Relaxed structures: ZrNI on In2Se3-tet

In the stack, the two sheets are strained by up to about 3% to share a cell.

The stack (I18In14N18Se21Zr18), relaxed in r2SCAN+rVV10:
89
Lattice="10.9292 0 0 -5.4646 9.465 0 0 0 31.3642" pbc="T T F"
Se -0.001 0.001 7.047
Se 7.026 1.352 7.046
Se 3.121 2.705 7.046
Se -0.782 4.056 7.046
Se 6.246 5.41 7.046
Se 2.342 6.761 7.046
Se -1.562 8.114 7.046
In 2.34 0.452 8.321
In 9.368 1.802 8.322
In 5.464 3.156 8.322
In 1.56 4.508 8.321
In -2.342 5.861 8.321
In 4.685 7.213 8.322
In 0.78 8.563 8.321
Se 4.683 0.904 9.986
Se 0.781 2.254 9.99
Se 7.805 3.605 9.986
Se 3.904 4.959 9.985
Se -0.001 6.31 9.985
Se -3.905 7.661 9.987
Se 3.122 9.015 9.988
In 4.683 0.908 12.506
In 0.782 2.252 12.512
In 7.803 3.606 12.506
In 3.907 4.956 12.505
In -0.001 6.307 12.506
In -3.91 7.662 12.508
In 3.125 9.018 12.509
Se 0.001 0.001 13.708
Se 7.031 1.352 13.698
Se 3.123 2.707 13.705
Se -0.79 4.055 13.695
Se 6.243 5.41 13.705
Se 2.344 6.752 13.686
Se -1.562 8.121 13.682
I 2.13 1.217 17.341
I 9.415 1.226 17.339
I 3.955 4.382 17.34
I 7.6 4.373 17.343
I 5.774 7.53 17.341
I 5.764 1.221 17.354
I 0.321 4.38 17.358
I -1.511 7.523 17.375
I 2.129 7.542 17.369
Zr 0.312 2.272 19.583
Zr 3.954 2.272 19.582
Zr 7.598 2.273 19.582
Zr -1.509 5.427 19.586
Zr 2.133 5.428 19.585
Zr 5.776 5.427 19.581
Zr -3.332 8.582 19.584
Zr 0.311 8.583 19.588
Zr 3.954 8.583 19.584
N 0.31 0.17 20.005
N 3.952 0.17 20.009
N 7.598 0.172 20.008
N -1.51 3.323 20.006
N 2.134 3.322 20.006
N 5.775 3.325 20.005
N -3.335 6.478 20.007
N 0.312 6.478 20.011
N 3.955 6.48 20.006
N 0.311 2.273 21.766
N 3.954 2.273 21.766
N 7.596 2.274 21.766
N -1.512 5.428 21.767
N 2.133 5.427 21.767
N 5.774 5.427 21.766
N -3.334 8.582 21.766
N 0.31 8.583 21.768
N 3.953 8.583 21.766
Zr 0.31 0.169 22.193
Zr 3.953 0.17 22.194
Zr 7.596 0.17 22.194
Zr -1.512 3.324 22.194
Zr 2.132 3.324 22.194
Zr 5.774 3.325 22.193
Zr -3.334 6.479 22.194
Zr 0.311 6.479 22.195
Zr 3.954 6.479 22.194
I 2.131 1.222 24.419
I 5.775 1.222 24.419
I 9.418 1.222 24.419
I 0.31 4.377 24.419
I 3.953 4.377 24.419
I 7.596 4.377 24.419
I -1.512 7.532 24.419
I 2.132 7.532 24.419
I 5.774 7.532 24.419
